Relaxed structures from a DFT study of a regular O atom near the interface of amorphous Al2O3 on ZnO(11-20)

They can include metastable forms and reference structures, such as a clean host or a free molecule. Learned potentials proposed many of the starting structures, and made any amorphous part.

A reaction's end (Al50HO139Zn64, charge +1), relaxed in HSE06:
254
Lattice="11.2082 0 0 0 10.4233 0 0 0 24.4161" pbc="T T T"
Zn 7.537 2.71 0.248
O 3.947 7.168 0.499
O 9.678 1.754 0.575
Zn 3.834 5.165 0.605
O 7.556 10.053 0.588
Zn 9.552 10.219 0.586
O 1.865 4.629 0.738
O 7.562 4.619 0.688
O 3.784 2.089 0.831
Zn 1.863 2.629 0.78
O 9.472 7.29 0.818
Zn 1.995 7.918 0.77
Zn 7.632 7.939 0.813
O 2.002 9.817 0.81
Zn 3.744 0.079 0.919
Zn 9.319 5.258 0.921
O 6.72 2.092 2.194
Zn 6.644 5.207 2.245
Zn 6.723 0.137 2.301
Zn 10.349 2.53 2.258
O 4.731 4.657 2.277
O 6.683 7.209 2.345
Zn 4.828 7.815 2.252
O 4.869 9.807 2.331
O 10.379 9.783 2.34
Zn 1.033 10.409 2.35
O 1.041 1.977 2.379
Zn 4.876 2.688 2.388
O 10.404 4.532 2.363
O 1.118 7.189 2.424
Zn 10.473 7.826 2.42
Zn 1.035 5.235 2.458
O 3.902 1.975 3.944
O 9.476 1.971 3.932
Zn 7.614 2.628 3.858
O 7.584 4.603 3.918
Zn 3.871 5.233 3.947
O 3.905 7.213 3.9
O 7.607 9.8 3.902
Zn 2.021 2.578 3.982
O 2.018 4.561 4.001
Zn 9.459 5.176 3.993
O 9.485 7.16 3.991
Zn 2.039 7.841 4.02
Zn 7.617 7.812 3.961
O 2.021 9.813 3.988
Zn 3.899 10.411 3.956
Zn 9.476 10.414 3.962
O 6.709 1.966 5.516
Zn 6.686 5.194 5.546
Zn 4.829 7.799 5.547
Zn 6.704 10.406 5.545
O 1.092 1.958 5.609
Zn 4.839 2.591 5.561
Zn 10.426 2.569 5.552
O 4.812 4.574 5.558
O 10.425 4.55 5.595
Zn 1.084 5.181 5.623
O 1.095 7.163 5.623
O 6.693 7.175 5.588
Zn 10.429 7.786 5.596
O 4.834 9.776 5.564
O 10.418 9.769 5.587
Zn 1.079 10.401 5.601
Zn 7.652 2.556 7.136
O 3.911 1.947 7.179
O 9.522 1.929 7.2
Zn 2.039 2.566 7.223
O 2.026 4.547 7.239
O 7.634 4.538 7.154
Zn 3.892 5.175 7.188
Zn 9.506 5.152 7.227
O 9.501 7.137 7.218
O 3.899 7.155 7.177
Zn 2.028 7.777 7.239
Zn 7.636 7.776 7.198
O 2.022 9.758 7.216
O 7.636 9.754 7.166
Zn 3.893 10.387 7.171
Zn 9.505 10.37 7.229
O 6.743 1.913 8.781
Zn 10.471 2.523 8.809
Zn 4.878 2.558 8.773
O 4.833 4.541 8.817
Zn 6.705 5.155 8.759
O 6.711 7.136 8.847
Zn 4.841 7.77 8.786
Zn 10.448 7.752 8.811
O 4.841 9.745 8.779
Zn 1.087 10.379 8.83
Zn 6.717 10.352 8.797
O 1.142 1.938 8.877
O 10.444 4.505 8.853
Zn 1.103 5.135 8.871
O 1.107 7.123 8.88
O 10.432 9.731 8.87
O 7.653 4.488 10.341
O 3.974 1.94 10.4
Zn 7.723 2.504 10.358
Zn 3.896 5.136 10.43
O 3.919 7.117 10.412
O 9.526 7.066 10.429
Zn 7.668 7.734 10.438
O 2.013 9.727 10.428
O 7.674 9.699 10.395
Zn 3.875 10.38 10.364
O 9.594 1.861 10.468
Zn 2.102 2.533 10.499
O 2.024 4.531 10.512
Zn 9.527 5.069 10.496
Zn 2.064 7.764 10.459
Zn 9.551 10.289 10.555
O 4.893 9.744 11.929
O 6.799 1.862 12.042
Zn 10.633 2.424 12.037
Zn 6.767 5.055 11.995
Zn 10.476 7.638 12.013
Zn 4.801 7.757 12.04
Zn 4.877 2.491 12.06
O 10.508 4.415 12.143
O 4.863 4.515 12.11
Zn 6.783 10.244 12.085
O 1.296 1.813 12.184
Zn 1.164 5.105 12.224
O 6.656 7.052 12.191
O 10.479 9.603 12.241
Zn 1.172 10.264 12.164
O 1.196 7.166 12.252
O 8.002 4.185 13.181
O 8.036 9.235 13.232
O 2.637 9.423 13.232
O 9.183 6.612 13.277
O 3.736 1.629 13.387
O 9.295 1.561 13.427
Al 7.754 2.486 13.427
O 3.716 6.794 13.413
O 2.431 4.206 13.464
Al 4.131 10.337 13.515
Al 3.989 5.045 13.613
Al 7.659 7.554 13.562
Al 2.255 7.772 13.6
Al 9.655 4.87 13.713
Al 2.183 2.392 13.819
Al 9.545 9.974 13.909
H 9.629 7.485 14.206
O 0.562 2.878 14.404
O 5.538 9.994 14.436
O 0.184 5.622 14.457
O 11.068 0.234 14.617
O 6.76 2.011 14.792
Al 10.379 1.943 14.857
O 4.933 4.299 14.899
O 9.92 8.2 14.922
O 9.527 3.729 15.123
O 1.393 8.164 15.156
Al 1.3 4.368 15.294
O 7.446 7.212 15.287
Al 6.8 0.27 15.36
Al 0.056 7.064 15.446
O 8.57 0.001 15.496
O 2.433 0.47 15.644
Al 1.026 9.917 15.712
O 2.538 3.026 15.774
O 2.74 5.588 15.751
Al 6.114 3.201 15.933
Al 3.775 4.2 16.297
O 4.939 7.711 16.326
O 6.875 4.794 16.399
Al 6.226 6.46 16.478
Al 8.747 7.528 16.546
O 10.174 1.816 16.621
Al 10.077 3.571 16.795
O 10.251 6.577 16.782
Al 3.164 1.543 16.853
O 0.431 4.383 16.916
O 4.642 2.731 16.956
Al 3.436 6.787 16.995
O 6.347 10.405 17.033
Al 9.491 0.166 17.076
O 11.172 9.758 17.196
O 7.229 2.555 17.306
O 4.604 5.439 17.487
Al 5.025 9.128 17.602
O 1.704 6.863 17.728
O 8.88 8.874 17.706
O 3.922 0.073 17.807
O 7.382 6.919 17.783
Al 7.482 4.192 17.914
Al 0.21 5.9 18.085
O 9.21 4.328 18.155
Al 7.007 1.119 18.262
O 2.165 1.624 18.421
O 3.872 7.924 18.426
O 8.688 0.722 18.629
O 2.806 4.184 18.845
Al 11.081 9.034 18.846
Al 7.657 8.287 18.887
Al 4.537 4.493 19.029
Al 1.35 3.059 19.123
O 6.155 9.198 19.146
Al 2.832 0.15 19.172
O 6.3 4.134 19.224
O 10.711 7.306 19.179
Al 2.35 7.691 19.166
O 1.621 9.273 19.305
O 10.895 2.379 19.407
O 0.404 4.732 19.449
Al 9.984 3.926 19.778
O 6.285 1.471 19.937
Al 9.698 1.25 20.097
O 10.386 9.943 20.2
O 8.644 2.764 20.301
O 2.19 6.647 20.482
O 8.148 7.77 20.482
Al 5.698 10.28 20.488
Al 6.978 3.109 20.559
O 3.903 10.318 20.642
Al 2.363 4.819 20.68
Al 9.778 6.972 20.683
O 4.226 4.742 20.763
O 1.833 3.049 20.871
O 9.467 5.231 20.892
O 6.88 4.378 21.806
O 11.041 7.638 21.779
O 6.64 9.657 21.838
O 1.385 0.174 22.028
O 10.139 1.172 21.969
Al 10.887 9.932 21.962
Al 5.296 5.084 22.108
O 5.464 6.843 22.135
Al 1.608 7.101 22.143
Al 7.1 7.793 22.108
Al 1.665 1.974 22.2
Al 3.134 10.114 22.335
O 1.849 5.283 22.361
Al 8.665 4.945 22.503
O 2.94 8.278 22.517
O 3.311 1.569 22.717
O 8.502 6.802 22.733
O 8.795 3.301 23.086
Al 10.128 2.271 23.362
Al 4.583 7.925 23.397
O 10.177 9.231 23.442
O 0.682 2.768 23.479
O 4.627 4.166 23.486
Al 10.242 7.375 23.549
O 6.131 1.573 23.616
O 10.31 5.326 23.578
O 4.521 9.807 23.561
Al 6.363 10.161 23.607
Al 4.561 2.391 23.665
Al 0.852 5.095 23.762
O 6.398 8.245 23.792
O 0.885 6.99 23.908

A reaction's end (Al50HO139Zn64, charge +1), relaxed in HSE06:
254
Lattice="11.2082 0 0 0 10.4233 0 0 0 24.4161" pbc="T T T"
Zn 7.517 2.709 0.258
O 3.925 7.17 0.502
O 9.669 1.751 0.589
Zn 3.817 5.166 0.617
O 7.551 10.053 0.578
Zn 9.545 10.216 0.579
O 1.852 4.626 0.747
O 7.552 4.617 0.698
O 3.769 2.082 0.834
Zn 1.852 2.628 0.783
O 9.462 7.285 0.828
Zn 1.977 7.918 0.764
Zn 7.623 7.933 0.808
O 1.989 9.818 0.785
Zn 3.732 0.073 0.911
Zn 9.308 5.255 0.932
O 6.72 2.088 2.195
Zn 4.828 7.811 2.246
Zn 6.727 0.132 2.292
Zn 10.352 2.53 2.26
O 4.729 4.652 2.279
Zn 6.64 5.207 2.254
O 6.683 7.207 2.349
O 4.874 9.802 2.309
O 10.387 9.777 2.322
Zn 1.036 10.406 2.336
O 1.043 1.973 2.386
Zn 4.876 2.685 2.381
O 10.407 4.529 2.364
O 1.122 7.185 2.426
Zn 10.476 7.822 2.416
Zn 1.036 5.232 2.468
O 3.918 1.97 3.946
O 9.485 1.967 3.934
Zn 7.623 2.625 3.853
O 7.593 4.598 3.918
O 3.923 7.206 3.904
O 7.624 9.794 3.884
Zn 3.922 10.406 3.941
Zn 9.49 10.411 3.938
Zn 2.039 2.573 3.978
O 2.032 4.554 4.001
Zn 3.883 5.228 3.954
Zn 9.468 5.171 3.994
O 9.497 7.153 3.991
Zn 2.058 7.835 4.012
Zn 7.631 7.806 3.957
O 2.048 9.806 3.956
O 6.733 1.959 5.519
Zn 10.453 2.566 5.54
Zn 4.857 7.789 5.545
O 4.873 9.766 5.536
O 10.461 9.757 5.538
Zn 6.737 10.4 5.531
O 1.117 1.951 5.609
Zn 4.864 2.584 5.559
O 10.448 4.544 5.588
O 4.833 4.566 5.559
Zn 1.108 5.171 5.626
Zn 6.706 5.189 5.55
O 1.126 7.152 5.619
O 6.722 7.168 5.593
Zn 10.461 7.774 5.583
Zn 1.116 10.396 5.569
Zn 7.686 2.552 7.133
O 7.699 9.746 7.136
Zn 3.947 10.376 7.147
O 3.946 1.935 7.184
O 9.557 1.925 7.192
Zn 2.074 2.552 7.221
O 2.056 4.531 7.237
O 7.662 4.532 7.153
Zn 9.534 5.146 7.22
Zn 3.921 5.163 7.194
O 3.943 7.143 7.185
O 9.543 7.127 7.21
Zn 2.073 7.765 7.226
Zn 7.679 7.768 7.196
O 2.083 9.743 7.16
Zn 9.561 10.368 7.166
O 4.945 9.721 8.719
O 6.783 1.908 8.783
Zn 10.513 2.527 8.796
Zn 4.916 2.554 8.774
O 4.866 4.532 8.822
O 10.476 4.503 8.844
Zn 6.738 5.153 8.759
Zn 4.901 7.747 8.79
Zn 10.504 7.728 8.801
O 10.519 9.712 8.778
Zn 1.17 10.365 8.775
Zn 6.8 10.35 8.767
O 1.179 1.92 8.883
Zn 1.14 5.116 8.873
O 1.163 7.102 8.869
O 6.774 7.131 8.854
O 2.217 9.663 10.278
Zn 4.053 10.37 10.31
O 4.01 1.925 10.403
O 9.613 1.867 10.446
Zn 7.736 2.518 10.374
O 7.668 4.497 10.351
Zn 3.939 5.117 10.447
O 4.021 7.094 10.439
O 9.581 7.065 10.426
Zn 2.152 7.697 10.442
O 7.744 9.694 10.379
Zn 9.587 10.326 10.376
Zn 2.135 2.529 10.511
O 2.064 4.516 10.515
Zn 9.551 5.059 10.487
Zn 7.717 7.719 10.463
O 10.808 9.587 11.876
O 5.002 9.719 11.919
O 6.788 1.868 12.042
Zn 6.773 5.096 12.001
Zn 10.53 7.548 12.04
Zn 1.538 10.293 11.966
Zn 10.64 2.374 12.053
Zn 4.866 2.494 12.086
O 10.519 4.361 12.11
O 4.875 4.511 12.145
Zn 4.886 7.713 12.1
Zn 6.893 10.253 12.084
O 1.317 1.769 12.188
Zn 1.184 5.034 12.242
O 1.248 7.119 12.207
O 6.779 7.082 12.241
H 10.649 10.071 12.7
O 7.987 4.221 13.187
O 8.169 9.236 13.211
O 2.725 9.361 13.22
O 9.341 6.592 13.312
O 3.747 1.575 13.395
O 9.217 1.619 13.433
Al 7.7 2.53 13.437
O 3.72 6.77 13.429
O 2.431 4.141 13.499
Al 4.208 10.298 13.466
Al 3.966 5.021 13.645
Al 7.863 7.521 13.626
Al 2.237 7.73 13.598
Al 9.675 4.842 13.68
Al 2.18 2.269 13.957
O 0.534 2.832 14.396
O 0.189 5.565 14.399
Al 9.268 9.86 14.408
O 10.877 0.176 14.525
O 5.549 9.981 14.473
Al 10.303 1.978 14.83
O 6.668 2.072 14.793
O 4.9 4.301 14.943
O 1.171 8.158 15.011
O 9.504 3.736 15.115
Al 10.952 7.069 15.203
O 9.699 8.332 15.178
Al 1.287 4.372 15.267
O 7.407 7.2 15.297
Al 6.62 0.401 15.484
O 2.208 0.587 15.509
Al 0.876 9.892 15.649
O 8.362 0.119 15.723
O 2.504 3.024 15.791
O 2.723 5.584 15.759
Al 6.055 3.247 15.962
Al 3.73 4.197 16.339
O 6.836 4.817 16.444
O 4.883 7.713 16.368
Al 6.21 6.495 16.476
O 10.134 1.83 16.607
Al 8.731 7.568 16.586
O 10.202 6.522 16.717
Al 3.049 1.528 16.828
Al 10.055 3.594 16.783
O 0.421 4.364 16.892
O 4.583 2.699 16.967
Al 3.403 6.765 17.039
O 6.173 0.051 17.132
Al 9.45 0.24 17.2
O 11.13 9.835 17.203
O 7.171 2.556 17.315
O 4.563 5.421 17.521
O 1.694 6.859 17.738
Al 4.935 9.111 17.65
O 3.712 10.403 17.694
O 7.34 6.992 17.79
O 8.914 8.895 17.833
Al 7.449 4.182 17.936
Al 0.188 5.903 18.01
O 9.173 4.311 18.154
Al 6.925 1.159 18.321
O 2.104 1.63 18.419
O 3.84 7.899 18.498
O 8.606 0.767 18.698
Al 10.978 9.021 18.821
O 2.777 4.176 18.872
Al 7.617 8.31 18.938
Al 2.732 0.129 19.148
Al 1.3 3.073 19.128
Al 4.507 4.49 19.059
O 10.674 7.282 19.151
Al 2.286 7.683 19.184
O 6.103 9.208 19.183
O 6.273 4.132 19.252
O 1.532 9.254 19.313
O 10.85 2.372 19.427
O 0.355 4.732 19.402
Al 9.951 3.933 19.776
O 6.22 1.493 19.991
Al 9.654 1.265 20.149
O 10.331 9.944 20.207
O 8.607 2.783 20.335
O 2.144 6.631 20.497
O 8.122 7.755 20.514
Al 5.645 10.286 20.522
Al 6.944 3.123 20.601
O 3.842 10.321 20.612
Al 2.343 4.814 20.699
Al 9.766 6.958 20.662
O 4.201 4.735 20.791
O 1.778 3.06 20.881
O 9.442 5.229 20.906
O 6.854 4.393 21.838
O 11.009 7.623 21.776
O 6.613 9.657 21.849
O 1.35 0.178 22.025
O 10.107 1.169 21.993
Al 10.856 9.925 21.958
Al 5.268 5.091 22.132
O 5.434 6.848 22.148
Al 7.076 7.785 22.13
Al 1.634 1.976 22.204
Al 1.578 7.093 22.152
Al 3.094 10.114 22.326
O 1.839 5.277 22.384
Al 8.64 4.945 22.521
O 2.906 8.278 22.518
O 3.284 1.572 22.711
O 8.462 6.791 22.777
O 8.769 3.297 23.101
Al 10.107 2.275 23.379
Al 4.552 7.931 23.399
O 10.154 9.22 23.438
O 0.661 2.769 23.491
O 4.604 4.163 23.503
Al 10.213 7.365 23.549
O 4.494 9.812 23.542
O 6.107 1.572 23.62
O 10.291 5.317 23.584
Al 6.342 10.162 23.612
Al 4.536 2.388 23.666
Al 0.833 5.09 23.775
O 6.365 8.25 23.809
O 0.858 6.987 23.913
